Relaxed structures from a DFT study of the aqueous equilibrium [Ru(NH3)2(H2O)4]²⁺ ⇌ [Ru(NH3)2(OH)(H2O)3]⁺ + H⁺

They can include metastable forms and fragments. Learned potentials proposed many of the starting structures.

A dissolved species (14 H, 2 N, 4 O and 1 Ru atoms, charge +2, singlet), relaxed in B3LYP-D4 in a continuum of water:
21
pbc="F F F"
Ru 0.101 -0.008 0.009
N -0.363 1.616 -1.243
H 0.428 2.257 -1.361
H -0.639 1.336 -2.19
H -1.135 2.188 -0.886
N -1.933 -0.525 0.125
H -2.128 -1.212 0.86
H -2.543 0.275 0.322
H -2.287 -0.94 -0.744
O -0.135 1.277 1.718
O 0.611 -1.717 1.276
O 0.378 -1.264 -1.708
O 2.215 0.556 -0.088
H 2.768 0.108 0.574
H 1.5 -1.663 1.663
H -0.237 0.794 2.554
H 0.474 -2.204 -1.481
H 2.632 0.349 -0.94
H -0.35 -1.235 -2.352
H 0.018 -1.853 2.033
H 0.625 1.866 1.86

A dissolved species (14 H, 2 N, 4 O and 1 Ru atoms, charge +2, singlet), relaxed in B3LYP-D4 in a continuum of water:
21
pbc="F F F"
Ru 0.005 -0.101 -0.001
N 1.994 0.559 0.152
H 2.664 -0.173 -0.106
H 2.256 0.856 1.098
H 2.201 1.355 -0.458
N -0.694 1.848 0.363
H -0.238 2.554 -0.223
H -1.7 1.952 0.192
H -0.545 2.148 1.332
O 0.052 0.328 -2.108
O -2.058 -0.823 -0.123
O 0.756 -2.122 -0.391
O -0.02 -0.567 2.093
H 0.8 -2.675 0.406
H -2.146 -1.678 -0.576
H 0.313 0.141 2.67
H -0.829 0.343 -2.517
H 0.215 -2.631 -1.017
H 0.557 -0.32 -2.626
H -0.911 -0.765 2.429
H -2.671 -0.229 -0.588

A dissolved species (14 H, 2 N, 4 O and 1 Ru atoms, charge +2, singlet), relaxed in B3LYP-D4 in a continuum of water:
21
pbc="F F F"
Ru -0.033 0.097 0.044
N -1.495 -0.555 -1.318
H -1.304 -0.261 -2.281
H -1.597 -1.574 -1.352
H -2.425 -0.188 -1.091
N 1.452 -0.939 -1.022
H 1.57 -0.586 -1.977
H 2.378 -0.877 -0.586
H 1.255 -1.941 -1.116
O 1.474 0.843 1.446
O 0.327 1.817 -1.194
O -1.598 1.177 1.134
O -0.42 -1.601 1.3
H 1.109 1.099 2.309
H 2.185 0.214 1.655
H -0.432 2.42 -1.258
H 1.06 2.369 -0.873
H -1.307 2.019 1.52
H -1.962 0.672 1.879
H -0.519 -2.444 0.826
H 0.279 -1.762 1.955

A dissolved species (14 H, 2 N, 4 O and 1 Ru atoms, charge +2, singlet), relaxed in B3LYP-D4 in a continuum of water:
21
pbc="F F F"
Ru 0.008 0.051 0.01
N -1.484 -0.597 -1.321
H -1.298 -0.333 -2.293
H -1.608 -1.615 -1.326
H -2.402 -0.204 -1.093
N 1.471 -0.972 -1.098
H 1.496 -0.689 -2.082
H 2.421 -0.829 -0.742
H 1.324 -1.986 -1.1
O 1.55 0.781 1.381
O 0.331 1.788 -1.216
O -1.535 1.111 1.15
O -0.281 -1.72 1.194
H 1.187 1.168 2.195
H 2.172 0.1 1.685
H -0.432 2.388 -1.258
H 1.067 2.341 -0.905
H -1.343 2.053 1.287
H -1.676 0.753 2.042
H 0.233 -1.722 2.018
H -1.201 -1.866 1.472

A dissolved species with 12 outer waters (38 H, 2 N, 16 O and 1 Ru atoms, charge +2, singlet), relaxed in B3LYP-D4 in a continuum of water:
57
pbc="F F F"
Ru -0.18 0.584 0.305
N 1.797 1.315 0.272
H 2.498 0.58 0.134
H 2.067 1.808 1.127
H 1.938 1.98 -0.494
N -0.845 2.574 0.51
H -0.42 3.198 -0.181
H -1.859 2.668 0.387
H -0.616 2.965 1.43
O -0.216 0.899 -1.818
O -2.261 -0.166 0.359
O 0.522 -1.498 0.121
O -0.055 0.352 2.446
H 0.306 -2.052 0.916
H -2.449 -0.815 -0.365
H -0.008 1.234 2.9
H -1.11 0.864 -2.232
H 0.147 -1.982 -0.653
H 0.366 0.285 -2.331
H -0.83 -0.134 2.813
H -2.888 0.579 0.182
O -0.154 -3.002 2.265
H -0.925 -2.483 2.591
H 0.521 -2.91 2.955
O -2.777 -1.736 -1.799
H -1.921 -2.175 -2.036
H -3.459 -2.424 -1.815
O -0.293 -2.659 -2.237
H 0.346 -2.075 -2.723
H -0.041 -3.573 -2.436
O -2.21 -1.254 2.817
H -2.455 -0.902 1.924
H -3.005 -1.222 3.368
O 3.048 2.135 3.247
H 2.964 1.149 3.234
H 3.634 2.337 3.992
O -3.754 1.943 -0.488
H -4.719 1.912 -0.409
H -3.555 1.658 -1.411
O 2.485 -0.551 2.984
H 1.532 -0.358 2.818
H 2.501 -1.056 3.811
O -2.785 0.791 -2.788
H -2.916 -0.169 -2.592
H -2.99 0.911 -3.727
O 0.404 2.808 3.413
H 1.385 2.668 3.438
H 0.151 3.028 4.322
O 2.512 -0.268 -5.555
H 2.977 0.583 -5.601
H 3.163 -0.917 -5.868
O 3.065 -1.326 -0.869
H 2.223 -1.522 -0.393
H 3.587 -2.14 -0.824
O 1.471 -0.822 -3.071
H 1.89 -0.629 -3.943
H 2.194 -0.986 -2.421

A dissolved species (13 H, 2 N, 4 O and 1 Ru atoms, charge +1, singlet), relaxed in B3LYP-D4 in a continuum of water:
20
pbc="F F F"
Ru -0.13 -0.09 -0.073
N 1.764 -0.326 0.808
H 2.498 -0.555 0.13
H 1.776 -1.086 1.497
H 2.098 0.507 1.305
N -0.743 1.142 1.519
H -1.111 0.594 2.304
H 0.006 1.722 1.909
H -1.491 1.792 1.258
O 0.427 -1.417 -1.743
O -2.135 0.141 -0.968
O 0.609 1.714 -1.151
O -0.86 -1.797 0.862
H 0.283 -2.342 -1.479
H 1.362 -1.376 -2.001
H -2.156 -0.016 -1.925
H -2.742 -0.521 -0.595
H -0.099 2.214 -1.587
H 1.238 1.511 -1.862
H -0.592 -1.813 1.792

A dissolved species (13 H, 2 N, 4 O and 1 Ru atoms, charge +1, singlet), relaxed in B3LYP-D4 in a continuum of water:
20
pbc="F F F"
Ru 0.053 -0.048 0.102
N 1.076 1.129 -1.309
H 1.766 0.597 -1.85
H 1.6 1.887 -0.859
H 0.468 1.579 -2
N -1.54 1.325 0.123
H -1.738 1.749 -0.789
H -1.361 2.106 0.763
H -2.424 0.908 0.433
O 1.749 -1.46 0.105
O -1.007 -1.251 1.617
O 0.999 0.913 1.685
O -0.941 -1.153 -1.555
H 2.401 -1.189 0.774
H 1.508 -2.368 0.348
H -0.768 -0.936 2.506
H -0.762 -2.191 1.615
H 0.971 1.872 1.561
H -1.696 -1.688 -1.263
H -0.355 -1.781 -2.006

A dissolved species (13 H, 2 N, 4 O and 1 Ru atoms, charge +1, singlet), relaxed in B3LYP-D4 in a continuum of water:
20
pbc="F F F"
Ru -0.023 0.065 0.068
N 1.497 1.341 -0.631
H 1.136 2.172 -1.109
H 2.073 1.689 0.142
H 2.147 0.901 -1.29
N 1.318 -1.557 0.096
H 2.004 -1.545 -0.666
H 1.863 -1.576 0.964
H 0.852 -2.468 0.037
O -1.612 -1.273 0.807
O -1.403 1.783 0.099
O -0.565 -0.456 -2.028
O 0.496 0.623 2.008
H -1.1 -1.263 -2.091
H -2.502 -0.897 0.708
H 0.149 -0.028 2.636
H -1.37 2.172 0.99
H -1.098 0.226 -2.467
H -2.335 1.547 -0.034
H -1.528 -1.456 1.758

A dissolved species (13 H, 2 N, 4 O and 1 Ru atoms, charge +1, singlet), relaxed in B3LYP-D4 in a continuum of water:
20
pbc="F F F"
Ru -0.055 -0.042 0.059
N 1.495 1.281 -0.475
H 1.15 2.149 -0.897
H 2.057 1.567 0.333
H 2.157 0.887 -1.151
N 1.323 -1.619 0.258
H 2.066 -1.621 -0.447
H 1.796 -1.589 1.167
H 0.885 -2.544 0.203
O -1.626 -1.376 0.846
O -1.492 1.615 -0.134
O -0.242 -0.481 -2.113
O 0.081 0.247 2.12
H -0.865 -1.198 -2.309
H -2.534 -1.103 0.641
H -0.249 1.124 2.362
H -1.52 2.169 0.664
H -0.566 0.274 -2.63
H -2.407 1.312 -0.255
H -1.454 -1.051 1.758

A dissolved species with 12 outer waters (37 H, 2 N, 16 O and 1 Ru atoms, charge +1, singlet), relaxed in B3LYP-D4 in a continuum of water:
56
pbc="F F F"
Ru 0.376 0.378 -0.048
N 1.272 1.26 -1.742
H 1.132 0.726 -2.604
H 2.285 1.351 -1.627
H 0.923 2.207 -1.929
N -1.216 1.765 -0.095
H -1.022 2.569 -0.702
H -1.415 2.153 0.831
H -2.094 1.359 -0.427
O 2.059 -1.066 0.027
O -0.536 -0.545 1.752
O 1.525 1.672 1.194
O -0.778 -1.012 -1.296
H 2.857 -0.57 0.346
H 1.854 -1.745 0.707
H -0.283 0.024 2.523
H -0.121 -1.429 1.894
H 1.402 2.604 0.945
H -1.76 -0.877 -1.232
H -0.617 -1.962 -1.067
O -3.262 -0.485 1.679
H -3.621 -1.236 2.173
H -2.278 -0.567 1.753
O -0.034 -3.587 -0.818
H -0.543 -4.356 -1.168
H 0.754 -3.467 -1.4
O 0.38 -1.045 -3.767
H -0.188 -1.026 -2.959
H -0.163 -1.45 -4.459
O -3.416 -0.527 -1.024
H -3.485 -0.573 -0.036
H -4.011 -1.212 -1.362
O 0.005 4.122 -1.741
H -0.534 4.855 -2.075
H 0.243 4.373 -0.816
O 0.726 4.5 0.864
H 0.058 4.324 1.575
H 1.215 5.285 1.151
O 2.142 -2.65 -2.26
H 1.61 -2.137 -2.907
H 2.234 -2.039 -1.493
O -1.464 -5.751 -1.754
H -2.088 -5.518 -2.459
H -2.018 -6.142 -1.06
O 0.258 1.445 3.359
H 0.87 1.576 2.523
H 0.839 1.377 4.13
O 3.882 0.725 0.84
H 3 1.202 1.041
H 4.312 0.59 1.698
O 0.796 -2.906 1.64
H 1.031 -3.611 2.26
H 0.452 -3.341 0.818
O -1.007 3.819 2.873
H -1.917 3.626 2.601
H -0.621 2.944 3.132
